Relaxed point defects in CrSi2 (I4/mmm)

Each is one defect in a periodic cell, named by the atoms that it adds and removes. Nearby atoms may have rearranged, and its site needn't be the most stable one. Unless it was free, the lattice is the bulk crystal's, which may come from another functional.

As in place of one Cr atom (AsCr19Si40), relaxed in r2SCAN:
60
Lattice="3.0535 9.1605 0 9.1605 -3.0535 0 -6.107 -3.0535 -7.4717" pbc="T T T"
Si 1.429 -4.483 -6.224
Si -1.536 -1.51 -6.249
Si 1.51 -1.536 -6.249
Si 4.58 -1.527 -6.247
Si -4.483 -1.429 -6.224
Si 4.483 1.429 -6.224
Si -1.51 1.536 -6.249
Si 1.536 1.51 -6.249
Si -1.429 4.483 -6.224
Si 1.527 4.58 -6.247
Si 3.054 -3.062 -4.961
Si 0 0 -4.967
Si 6.106 0.009 -4.961
Si 3.062 3.054 -4.961
Si -0.009 6.106 -4.961
Si -0.035 -3.035 -4.935
Si -3.035 0.035 -4.935
Si 3.035 -0.035 -4.935
Si 0.035 3.035 -4.935
Si 6.107 3.053 -4.865
Cr -1.542 -1.531 -3.735
Cr 1.531 -1.542 -3.735
Cr 4.58 -1.527 -3.736
Cr -1.531 1.542 -3.735
Cr 1.542 1.531 -3.735
Cr 4.565 1.522 -3.737
Cr 7.638 1.511 -3.737
Cr 1.527 4.58 -3.736
Cr 4.576 4.596 -3.737
Cr 7.649 4.585 -3.737
Si 0 0 -2.607
Si 6.116 -3.053 -2.511
Si 3.045 -0.001 -2.511
Si 6.072 0.018 -2.536
Si 0.001 3.045 -2.511
Si 9.142 3.018 -2.536
Si 3.072 3.089 -2.536
Si 6.107 3.053 -2.504
Si 3.053 6.116 -2.511
Si 6.142 6.089 -2.536
Si 4.58 -1.527 -1.224
Si 7.536 -1.429 -1.248
Si 4.571 1.543 -1.222
Si 7.617 1.517 -1.222
Si 1.624 1.625 -1.248
Si 10.59 4.482 -1.248
Si 1.527 4.58 -1.224
Si 4.597 4.59 -1.222
Si 7.643 4.564 -1.222
Si 4.678 7.536 -1.248
As 0 0 0
Cr 3.049 -0.003 0
Cr 6.058 0.022 0
Cr 9.163 -0.005 0
Cr 9.139 3.004 0
Cr 3.075 3.103 0
Cr 6.107 3.053 0
Cr 3.051 6.112 0
Cr 6.156 6.085 0
Cr 9.165 6.11 0

As in place of one Si atom (AsCr20Si39), relaxed in r2SCAN:
60
Lattice="3.0535 9.1605 0 9.1605 -3.0535 0 -6.107 -3.0535 -7.4717" pbc="T T T"
Cr -3.056 -3.054 -7.469
Cr 3.054 -3.056 -7.469
Cr 0 0 -7.466
Cr -3.054 3.056 -7.469
Cr 3.056 3.054 -7.469
Si 1.488 -4.541 -6.274
Si -4.541 -1.488 -6.274
Si -1.525 -1.523 -6.256
Si 1.523 -1.525 -6.256
Si 4.58 -1.527 -6.259
Si -1.523 1.525 -6.256
Si 1.525 1.523 -6.256
Si 4.541 1.488 -6.274
Si -1.488 4.541 -6.274
Si 1.527 4.58 -6.259
Si 3.053 -3.035 -4.954
Si 6.108 -0.019 -4.954
Si 3.035 3.053 -4.954
Si 0.019 6.108 -4.954
Si -0.007 -3.046 -4.946
Si -3.046 0.007 -4.946
Si 0 0 -4.949
Si 3.046 -0.007 -4.946
Si 0.007 3.046 -4.946
As 6.107 3.053 -4.947
Cr -1.528 -1.525 -3.734
Cr 1.525 -1.528 -3.734
Cr 4.58 -1.527 -3.734
Cr -1.525 1.528 -3.734
Cr 1.528 1.525 -3.734
Cr 4.581 1.528 -3.737
Cr 7.633 1.527 -3.737
Cr 1.527 4.58 -3.734
Cr 4.581 4.58 -3.737
Cr 7.633 4.579 -3.737
Si 6.11 -3.049 -2.518
Si 0 0 -2.52
Si 3.051 -0.004 -2.518
Si 6.106 -0.001 -2.521
Si 0.004 3.051 -2.518
Si 3.053 3.054 -2.521
Si 6.107 3.053 -2.457
Si 9.161 3.053 -2.521
Si 3.049 6.11 -2.518
Si 6.107 6.108 -2.521
Si 4.58 -1.527 -1.218
Si 7.637 -1.529 -1.22
Si 1.525 1.523 -1.22
Si 4.572 1.522 -1.214
Si 7.638 1.519 -1.214
Si 1.527 4.58 -1.218
Si 4.576 4.588 -1.214
Si 7.642 4.585 -1.214
Si 10.689 4.584 -1.22
Si 4.577 7.636 -1.22
Cr 0 0 -0.004
Cr 6.101 0.004 -0.004
Cr 9.157 3.048 -0.004
Cr 3.057 3.059 -0.004
Cr 6.113 6.103 -0.004
